Relaxed structures: P63mc InN(10-10) on R-3m Sr2NI(11-20)

5 cells of InN(10-10) on 2 of Sr2NI(11-20), with [1-213] along [1-100]; the film is strained by +3.9% and +1.6% in the plane and −2.1% along its normal. The learned potential PET-MAD placed the film on the substrate, for up to three pairs of terminations. DFT then relaxed up to 6 Å on each side of the interface, with the rest of the substrate held and the rest of the film rigid, and the same atoms of each slab alone.

The interface (18 I, 80 In, 98 N and 36 Sr atoms), relaxed in r2SCAN+rVV10:
232
Lattice="6.9329 0 0 -2.311 15.4236 0 0 0 53.76" pbc="T T F"
I 4.621 3.849 6.599
I -0.001 11.561 6.599
Sr 1.991 1.201 7.129
Sr 0.319 6.509 7.128
Sr 4.302 8.913 7.129
Sr 2.63 14.22 7.128
N 6.926 0.003 7.59
N 2.304 7.715 7.59
N 3.461 0.005 8.923
N 5.772 7.716 8.923
I 1.152 3.855 8.952
I 3.463 11.567 8.952
Sr 5.703 1.419 9.088
Sr 3.534 6.296 9.089
Sr 1.081 9.131 9.088
Sr -1.088 14.008 9.089
Sr 2.255 1.29 11.062
I 4.62 3.854 11.084
Sr 0.053 6.424 11.062
Sr 4.566 9.002 11.062
I -0.002 11.566 11.084
Sr 2.364 14.136 11.062
N 6.932 -0.001 11.194
N 2.31 7.711 11.194
N 3.466 0 13.068
Sr 5.777 1.315 13.068
I 1.155 3.856 13.068
Sr 3.467 6.397 13.068
N -1.156 7.712 13.068
Sr 1.155 9.026 13.068
I 3.467 11.568 13.068
Sr -1.155 14.109 13.068
N 0 0 15.069
Sr 2.311 1.315 15.069
I 4.622 3.856 15.069
Sr 0 6.397 15.069
N 2.311 7.712 15.069
Sr 4.622 9.026 15.069
I 0 11.568 15.069
Sr 2.311 14.109 15.069
N 3.466 0 17.07
Sr 5.777 1.315 17.07
I 1.155 3.856 17.07
Sr 3.467 6.397 17.07
N -1.156 7.712 17.07
Sr 1.155 9.026 17.07
I 3.467 11.568 17.07
Sr -1.155 14.109 17.07
I 4.641 3.854 19.02
Sr 0.005 6.403 19.041
N 2.296 7.71 19.05
Sr 4.619 9.03 19.049
Sr 2.304 1.298 19.083
I -0.006 11.583 19.06
Sr 2.302 14.111 19.08
N 4.618 15.419 19.088
Sr 3.495 6.389 21.032
N 5.758 7.74 21.049
I 3.483 11.567 21.048
Sr 5.698 1.307 21.085
I 1.222 3.778 21.089
Sr 1.115 9.017 21.083
Sr -1.136 14.189 21.139
N 1.132 15.4 21.055
I 4.717 3.908 22.829
Sr 0.096 6.265 22.887
N 2.322 7.635 22.902
I 0.027 11.596 22.92
Sr 4.469 9.095 22.992
N 6.835 0.145 23.077
Sr 2.482 13.962 23.138
Sr 2.264 1.309 23.239
In 5.997 0.926 25.033
In 2.21 7.237 25.056
N 1.643 15.312 25.119
N 3.477 12.313 25.192
N 2.148 2.862 25.312
N 0.346 6.077 25.307
N 5.363 9.134 25.311
In -1.637 13.376 25.448
In 3.916 4.003 25.586
In 0.22 10.236 25.576
In 0.583 4.104 26.147
N 5.667 2.854 26.156
N 3.763 6.071 26.168
In 5.685 7.174 26.232
N 1.952 9.161 26.186
In 3.784 10.384 26.2
N 0.037 12.271 26.292
In 1.924 13.431 26.268
N -1.732 15.331 26.286
In 2.504 0.989 26.358
N 1.227 4.509 28.241
In 3.093 5.685 28.236
N 3.148 1.434 28.349
In 5.048 2.55 28.251
N -0.607 7.606 28.281
In 1.293 8.716 28.251
N 4.454 10.703 28.264
In -0.603 11.849 28.34
N 2.615 13.783 28.292
In 4.493 14.943 28.294
In 1.542 2.608 29.233
N 4.697 4.509 29.184
In -0.338 5.658 29.224
N 2.871 7.606 29.222
In 4.755 8.761 29.225
N 1.005 10.673 29.21
In 2.882 11.836 29.244
N -0.85 13.793 29.244
N 6.6 1.442 29.252
In 1.041 14.914 29.273
In 5.905 1.041 31.259
N 2.168 2.979 31.27
In 4.056 4.126 31.259
N 0.319 6.064 31.27
In 2.208 7.21 31.259
N 5.403 9.148 31.27
In 0.359 10.295 31.259
N 3.555 12.233 31.27
In -1.49 13.38 31.259
N 1.706 15.318 31.27
In 2.438 1.042 32.24
N 5.635 2.978 32.228
In 0.59 4.126 32.24
N 3.786 6.063 32.228
In 5.674 7.211 32.24
N 1.937 9.148 32.228
In 3.825 10.296 32.24
N 0.088 12.232 32.228
In 1.976 13.38 32.24
N -1.76 15.317 32.228
N 3.092 1.436 34.271
In 4.981 2.583 34.26
N 1.244 4.521 34.271
In 3.132 5.668 34.26
N -0.605 7.606 34.271
In 1.283 8.753 34.26
N 4.479 10.691 34.271
In -0.566 11.837 34.26
N 2.63 13.775 34.271
In 4.519 14.922 34.26
N 6.559 1.436 35.229
In 1.514 2.584 35.241
N 4.71 4.521 35.229
In -0.335 5.668 35.241
N 2.862 7.605 35.229
In 4.749 8.753 35.241
N 1.013 10.69 35.229
In 2.901 11.838 35.241
N -0.836 13.775 35.229
In 1.052 14.923 35.241
In 5.905 1.041 37.261
N 2.168 2.979 37.273
In 4.056 4.126 37.261
N 0.319 6.064 37.273
In 2.208 7.21 37.261
N 5.403 9.148 37.273
In 0.359 10.295 37.261
N 3.555 12.233 37.273
In -1.49 13.38 37.261
N 1.706 15.318 37.273
In 2.438 1.042 38.242
N 5.635 2.978 38.23
In 0.59 4.126 38.242
N 3.786 6.063 38.23
In 5.674 7.211 38.242
N 1.937 9.148 38.23
In 3.825 10.296 38.242
N 0.088 12.232 38.23
In 1.976 13.38 38.242
N -1.76 15.317 38.23
N 3.092 1.436 40.274
In 4.981 2.583 40.263
N 1.244 4.521 40.274
In 3.132 5.668 40.263
N -0.605 7.606 40.274
In 1.283 8.753 40.263
N 4.479 10.691 40.274
In -0.566 11.837 40.263
N 2.63 13.775 40.274
In 4.519 14.922 40.263
N 6.559 1.436 41.232
In 1.514 2.584 41.243
N 4.71 4.521 41.232
In -0.335 5.668 41.243
N 2.862 7.605 41.232
In 4.749 8.753 41.243
N 1.013 10.69 41.232
In 2.901 11.838 41.243
N -0.836 13.775 41.232
In 1.052 14.923 41.243
In 5.923 1.05 43.276
N 2.179 2.982 43.282
In 4.074 4.135 43.276
N 0.33 6.067 43.282
In 2.226 7.219 43.276
N 5.414 9.152 43.282
In 0.377 10.304 43.276
N 3.565 12.236 43.282
In -1.472 13.389 43.276
N 1.717 15.321 43.282
In 2.426 1.032 44.18
N 5.637 2.976 44.227
In 0.577 4.116 44.18
N 3.788 6.061 44.227
In 5.661 7.201 44.18
N 1.94 9.145 44.227
In 3.812 10.286 44.18
N 0.091 12.23 44.227
In 1.964 13.37 44.18
N -1.758 15.315 44.227
N 3.125 1.449 46.288
In 5.007 2.597 46.341
N 1.276 4.534 46.288
In 3.158 5.681 46.341
N -0.573 7.619 46.288
In 1.31 8.766 46.341
N 4.511 10.703 46.288
In -0.539 11.851 46.341
N 2.662 13.788 46.288
In 4.545 14.936 46.341
In 1.378 2.497 46.925
In -0.471 5.582 46.925
In 4.613 8.667 46.925
In 2.764 11.751 46.925
In 0.916 14.836 46.925
N 6.578 1.443 47.158
N 4.729 4.528 47.158
N 2.881 7.612 47.158
N 1.032 10.697 47.158
N -0.817 13.782 47.158

The strained slab of P63mc InN(10-10) alone (80 In and 80 N atoms), relaxed in r2SCAN+rVV10:
160
Lattice="6.9329 0 0 -2.311 15.4236 0 0 0 35.84" pbc="T T F"
N 2.174 2.978 7.019
N 0.325 6.063 7.019
N 5.409 9.148 7.019
N 3.561 12.232 7.019
N 1.712 15.317 7.019
In 5.758 0.953 7.239
In 3.909 4.038 7.239
In 2.06 7.123 7.239
In 0.212 10.208 7.239
In -1.637 13.292 7.239
In 2.453 1.049 7.831
In 0.604 4.134 7.831
In 5.689 7.218 7.831
In 3.84 10.303 7.83
In 1.991 13.388 7.831
N 5.658 2.989 7.889
N 3.809 6.074 7.889
N 1.961 9.159 7.889
N 0.112 12.243 7.889
N -1.737 15.328 7.889
N 3.09 1.434 9.948
N 1.241 4.518 9.948
N -0.608 7.603 9.948
N 4.476 10.688 9.948
N 2.627 13.772 9.948
In 4.962 2.573 9.984
In 3.113 5.657 9.984
In 1.264 8.742 9.984
In -0.584 11.827 9.984
In 4.5 14.911 9.984
N 6.567 1.44 10.892
In 1.527 2.592 10.891
N 4.719 4.524 10.892
In -0.322 5.677 10.891
N 2.87 7.609 10.892
In 4.763 8.762 10.891
N 1.021 10.694 10.892
In 2.914 11.847 10.891
N -0.828 13.778 10.892
In 1.065 14.931 10.891
In 5.902 1.04 12.928
N 2.164 2.978 12.94
In 4.053 4.125 12.928
N 0.316 6.062 12.94
In 2.204 7.209 12.928
N 5.4 9.147 12.94
In 0.355 10.294 12.928
N 3.551 12.232 12.94
In -1.494 13.379 12.928
N 1.702 15.316 12.94
In 2.435 1.04 13.909
N 5.631 2.977 13.897
In 0.586 4.125 13.909
N 3.782 6.062 13.897
In 5.67 7.21 13.909
N 1.934 9.146 13.897
In 3.821 10.295 13.909
N 0.085 12.231 13.897
In 1.972 13.379 13.909
N -1.764 15.316 13.897
N 3.089 1.435 15.941
In 4.977 2.582 15.93
N 1.24 4.52 15.941
In 3.128 5.667 15.93
N -0.609 7.605 15.941
In 1.28 8.752 15.93
N 4.475 10.69 15.941
In -0.569 11.836 15.93
N 2.627 13.774 15.941
In 4.515 14.921 15.93
N 6.556 1.435 16.899
In 1.51 2.583 16.91
N 4.707 4.519 16.899
In -0.338 5.667 16.91
N 2.858 7.604 16.899
In 4.746 8.752 16.91
N 1.009 10.689 16.899
In 2.897 11.837 16.91
N -0.84 13.774 16.899
In 1.048 14.922 16.91
In 5.902 1.04 18.931
N 2.164 2.978 18.942
In 4.053 4.125 18.931
N 0.316 6.062 18.942
In 2.204 7.209 18.931
N 5.4 9.147 18.942
In 0.355 10.294 18.931
N 3.551 12.232 18.942
In -1.494 13.379 18.931
N 1.702 15.316 18.942
In 2.435 1.04 19.912
N 5.631 2.977 19.9
In 0.586 4.125 19.912
N 3.782 6.062 19.9
In 5.67 7.21 19.912
N 1.934 9.146 19.9
In 3.821 10.295 19.912
N 0.085 12.231 19.9
In 1.972 13.379 19.912
N -1.764 15.316 19.9
N 3.089 1.435 21.944
In 4.977 2.582 21.932
N 1.24 4.52 21.944
In 3.128 5.667 21.932
N -0.609 7.605 21.944
In 1.28 8.752 21.932
N 4.475 10.69 21.944
In -0.569 11.836 21.932
N 2.627 13.774 21.944
In 4.515 14.921 21.932
N 6.556 1.435 22.901
In 1.51 2.583 22.913
N 4.707 4.519 22.901
In -0.338 5.667 22.913
N 2.858 7.604 22.901
In 4.746 8.752 22.913
N 1.009 10.689 22.901
In 2.897 11.837 22.913
N -0.84 13.774 22.901
In 1.048 14.922 22.913
In 5.92 1.049 24.946
In 4.071 4.134 24.946
In 2.222 7.218 24.946
In 0.373 10.303 24.946
In -1.475 13.388 24.946
N 2.175 2.981 24.952
N 0.326 6.066 24.952
N 5.41 9.15 24.952
N 3.562 12.235 24.952
N 1.713 15.32 24.952
In 2.422 1.03 25.85
In 0.573 4.115 25.85
In 5.657 7.2 25.85
In 3.809 10.284 25.85
In 1.96 13.369 25.85
N 5.633 2.975 25.897
N 3.785 6.06 25.897
N 1.936 9.144 25.897
N 0.087 12.229 25.897
N -1.762 15.314 25.897
N 3.121 1.448 27.957
In 5.004 2.596 28.011
N 1.272 4.533 27.957
In 3.155 5.68 28.011
N -0.577 7.617 27.957
In 1.306 8.765 28.011
N 4.508 10.702 27.957
In -0.543 11.85 28.011
N 2.659 13.787 27.957
In 4.541 14.935 28.011
In 1.374 2.496 28.595
In -0.474 5.581 28.595
In 4.61 8.665 28.595
In 2.761 11.75 28.595
In 0.912 14.835 28.595
N 6.574 1.442 28.827
N 4.726 4.527 28.827
N 2.877 7.611 28.827
N 1.028 10.696 28.827
N -0.821 13.781 28.827
